Relaxed structures: P63/mmc CuAlO2(11-20) on R-3 CaPdF6(01-12)

1 cell of CuAlO2(11-20) on 2 of CaPdF6(01-12), with [1-100] along [2-1-10]; the film is strained by +3.1% and +1.0% in the plane and −0.9% along its normal. The learned potential PET-MAD placed the film on the substrate, for up to three pairs of terminations. DFT then relaxed up to 6 Å on each side of the interface, with the rest of the substrate held and the rest of the film rigid, and the same atoms of each slab alone.

The interface (26 Al, 10 Ca, 26 Cu, 60 F, 52 O and 10 Pd atoms), relaxed in r2SCAN+rVV10:
184
Lattice="5.058 0 0 0 11.4085 0 0 0 50.4" pbc="T T F"
F 3.435 5.679 7.076
F 3.435 11.383 7.076
F 1.038 0.579 8.093
F 1.858 3.657 8.068
F 1.038 6.283 8.093
F 1.858 9.361 8.068
Pd 2.579 5.327 8.709
Pd 2.579 11.031 8.709
Ca 0.094 2.443 8.836
Ca 0.094 8.148 8.836
F 4.114 4.363 9.32
F 4.114 10.067 9.32
F 3.281 1.287 9.352
F 3.281 6.991 9.352
F 1.732 4.961 10.424
F 1.732 10.665 10.424
F 0.887 2.137 10.866
F 0.887 7.841 10.866
F 4.367 0.155 11.911
F 3.529 2.762 11.861
F 4.367 5.86 11.911
F 3.529 8.467 11.861
Pd 0 1.829 12.534
Ca 2.529 4.681 12.534
Pd 0 7.533 12.534
Ca 2.529 10.385 12.534
F 0.689 3.507 13.146
F 0.689 9.211 13.146
F 1.544 0.909 13.194
F 1.544 6.614 13.194
F 4.203 1.52 14.218
F 4.203 7.224 14.218
F 3.384 4.38 14.612
F 3.384 10.085 14.612
F 0.985 4.991 15.637
F 0.985 10.695 15.637
F 1.84 2.394 15.684
F 1.84 8.098 15.684
Ca 0 1.219 16.296
Pd 2.529 4.071 16.296
Ca 0 6.923 16.296
Pd 2.529 9.776 16.296
F 3.218 0.045 16.909
F 3.218 5.749 16.909
F 4.073 3.152 16.956
F 4.073 8.856 16.956
F 1.674 3.762 17.981
F 1.674 9.467 17.981
F 0.855 0.919 18.375
F 0.855 6.623 18.375
F 3.514 1.529 19.399
F 4.369 4.636 19.447
F 3.514 7.234 19.399
F 4.369 10.34 19.447
Pd 0.006 6.315 20.045
Ca 2.547 9.164 20.036
Pd 0.01 0.611 20.063
Ca 2.536 3.461 20.053
F 1.589 5.417 20.587
F 0.64 8.05 20.564
F 0.717 2.268 20.667
F 1.565 11.106 20.701
F 4.315 0.32 21.807
F 4.273 5.992 21.767
F 3.371 2.841 21.994
F 3.322 9.362 22.226
F 1.803 6.914 22.547
F 1.032 3.989 22.844
F 0.808 9.399 23.168
Pd 2.367 8.365 23.595
Pd 2.421 2.919 23.66
Ca 0.005 5.593 23.93
Ca 4.629 11.123 23.958
F 4.002 7.534 24.118
F 3.849 1.787 24.485
F 1.387 7.419 24.934
F 2.98 9.721 24.921
F 2.884 5.358 24.967
F 1.391 0.188 25.193
F 1.437 3.277 25.394
Al 2.217 4.607 26.411
Al 2.14 10.514 26.403
O 3.786 0.014 26.508
O 0.599 5.668 26.491
Cu 3.797 1.835 26.604
O 3.789 3.63 26.639
O 0.636 9.397 26.553
Cu 0.603 7.539 26.695
Al 4.718 10.405 27.731
Al 4.735 4.697 27.753
O 3.065 5.708 27.826
Cu 3.061 7.568 27.85
O 3.056 9.433 27.822
O 1.331 0.022 27.87
Cu 1.358 1.875 27.892
O 1.342 3.727 27.919
Cu 3.881 1.881 29.204
Al 2.211 4.742 29.227
Cu 0.508 7.586 29.244
Al 2.2 10.427 29.215
O 3.879 11.406 29.247
O 3.887 3.762 29.297
O 0.52 5.714 29.261
O 0.514 9.461 29.271
Cu 1.373 1.892 30.642
Al 4.736 4.742 30.63
Cu 3.035 7.597 30.643
Al 4.731 10.451 30.621
O 1.366 0.018 30.654
O 1.368 3.765 30.673
O 3.039 5.728 30.656
O 3.037 9.468 30.655
O 3.895 0.018 32.05
Cu 3.896 1.896 32.052
O 3.893 3.774 32.053
Al 2.201 4.749 32.051
O 0.513 5.723 32.051
Cu 0.509 7.6 32.052
O 0.51 9.477 32.051
Al 2.204 10.452 32.051
O 1.366 0.018 33.454
Cu 1.367 1.896 33.456
O 1.363 3.774 33.456
Al 4.73 4.749 33.455
O 3.042 5.723 33.455
Cu 3.038 7.6 33.456
O 3.039 9.477 33.455
Al 4.733 10.452 33.455
O 3.895 0.018 34.858
Cu 3.896 1.896 34.859
O 3.893 3.774 34.86
Al 2.201 4.749 34.859
O 0.513 5.723 34.859
Cu 0.509 7.6 34.859
O 0.51 9.477 34.859
Al 2.204 10.452 34.859
O 1.366 0.018 36.261
Cu 1.367 1.896 36.263
O 1.363 3.774 36.264
Al 4.73 4.749 36.263
O 3.042 5.723 36.262
Cu 3.038 7.6 36.263
O 3.039 9.477 36.263
Al 4.733 10.452 36.262
O 3.895 0.018 37.665
Cu 3.896 1.896 37.667
O 3.893 3.774 37.667
Al 2.201 4.749 37.666
O 0.513 5.723 37.666
Cu 0.509 7.6 37.667
O 0.51 9.477 37.666
Al 2.204 10.452 37.666
O 1.361 0.017 39.061
Cu 1.365 1.896 39.061
O 1.359 3.775 39.062
Al 4.73 4.749 39.099
O 3.046 5.721 39.062
Cu 3.043 7.6 39.062
O 3.044 9.479 39.062
Al 4.732 10.453 39.099
Al 2.201 4.748 40.427
Al 2.202 10.453 40.427
O 3.874 0.008 40.498
Cu 3.874 1.896 40.491
O 3.874 3.784 40.499
O 0.532 5.712 40.5
Cu 0.533 7.6 40.491
O 0.532 9.487 40.498
Cu 1.331 1.895 41.804
Cu 3.074 7.599 41.804
O 1.297 0.042 41.867
O 1.296 3.748 41.864
O 3.109 5.746 41.867
O 3.11 9.452 41.864
Al 4.731 4.747 42.029
Al 4.732 10.451 42.027
Al 2.202 4.745 43.072
Al 2.204 10.449 43.072
O 3.67 0.007 43.325
Cu 3.65 1.892 43.252
O 3.668 3.777 43.322
O 0.737 5.712 43.328
Cu 0.758 7.597 43.254
O 0.737 9.482 43.323

The strained slab of P63/mmc CuAlO2(11-20) alone (26 Al, 26 Cu and 52 O atoms), relaxed in r2SCAN+rVV10:
104
Lattice="5.058 0 0 0 11.4085 0 0 0 30.24" pbc="T T F"
O 3.683 0.022 6.656
Cu 3.673 1.91 6.743
O 3.682 3.798 6.658
O 0.75 5.726 6.656
Cu 0.76 7.614 6.743
O 0.751 9.502 6.657
Al 2.216 4.762 6.914
Al 2.217 10.466 6.913
Al 4.745 4.763 7.957
Al 4.746 10.467 7.956
O 1.314 0.055 8.122
O 1.313 3.766 8.124
O 3.119 5.759 8.123
O 3.119 9.47 8.123
Cu 1.347 1.91 8.193
Cu 3.087 7.615 8.192
O 3.89 0.023 9.481
Cu 3.889 1.911 9.486
O 3.889 3.798 9.482
O 0.543 5.728 9.481
Cu 0.544 7.615 9.486
O 0.543 9.503 9.481
Al 2.216 4.763 9.553
Al 2.216 10.468 9.552
O 1.373 0.031 10.916
Cu 1.378 1.911 10.928
O 1.372 3.792 10.918
Al 4.745 4.764 10.883
O 3.06 5.736 10.917
Cu 3.055 7.616 10.928
O 3.06 9.496 10.917
Al 4.746 10.468 10.883
O 3.908 0.034 12.312
Cu 3.909 1.913 12.314
O 3.906 3.791 12.314
Al 2.215 4.765 12.313
O 0.526 5.74 12.313
Cu 0.523 7.617 12.313
O 0.524 9.494 12.313
Al 2.217 10.469 12.313
O 1.379 0.034 13.715
Cu 1.38 1.913 13.717
O 1.377 3.791 13.718
Al 4.744 4.765 13.717
O 3.055 5.74 13.717
Cu 3.052 7.617 13.717
O 3.053 9.494 13.717
Al 4.747 10.469 13.717
O 3.908 0.034 15.119
Cu 3.909 1.913 15.121
O 3.906 3.791 15.122
Al 2.215 4.765 15.12
O 0.526 5.74 15.12
Cu 0.523 7.617 15.121
O 0.524 9.494 15.121
Al 2.217 10.469 15.12
O 1.379 0.034 16.523
Cu 1.38 1.913 16.525
O 1.377 3.791 16.525
Al 4.744 4.765 16.524
O 3.055 5.74 16.524
Cu 3.052 7.617 16.524
O 3.053 9.494 16.524
Al 4.747 10.469 16.524
O 3.908 0.034 17.927
Cu 3.909 1.913 17.928
O 3.906 3.791 17.929
Al 2.215 4.765 17.928
O 0.526 5.74 17.928
Cu 0.523 7.617 17.928
O 0.524 9.494 17.928
Al 2.217 10.469 17.928
O 1.375 0.033 19.322
Cu 1.379 1.913 19.322
O 1.373 3.791 19.323
O 3.059 5.738 19.323
Cu 3.057 7.617 19.323
O 3.058 9.495 19.323
Al 4.744 4.766 19.361
Al 4.745 10.469 19.36
Al 2.215 4.764 20.688
Al 2.216 10.47 20.689
O 3.888 0.024 20.76
Cu 3.887 1.913 20.753
O 3.887 3.8 20.761
O 0.546 5.729 20.762
Cu 0.547 7.616 20.752
O 0.545 9.504 20.759
O 1.31 0.058 22.128
Cu 1.344 1.912 22.065
O 1.31 3.765 22.125
O 3.123 5.763 22.128
Cu 3.088 7.616 22.066
O 3.123 9.468 22.125
Al 4.744 4.764 22.291
Al 4.746 10.468 22.289
Al 2.216 4.762 23.334
Al 2.218 10.466 23.334
Cu 3.664 1.908 23.513
Cu 0.772 7.614 23.515
O 3.684 0.024 23.587
O 3.682 3.793 23.584
O 0.751 5.729 23.59
O 0.75 9.499 23.584
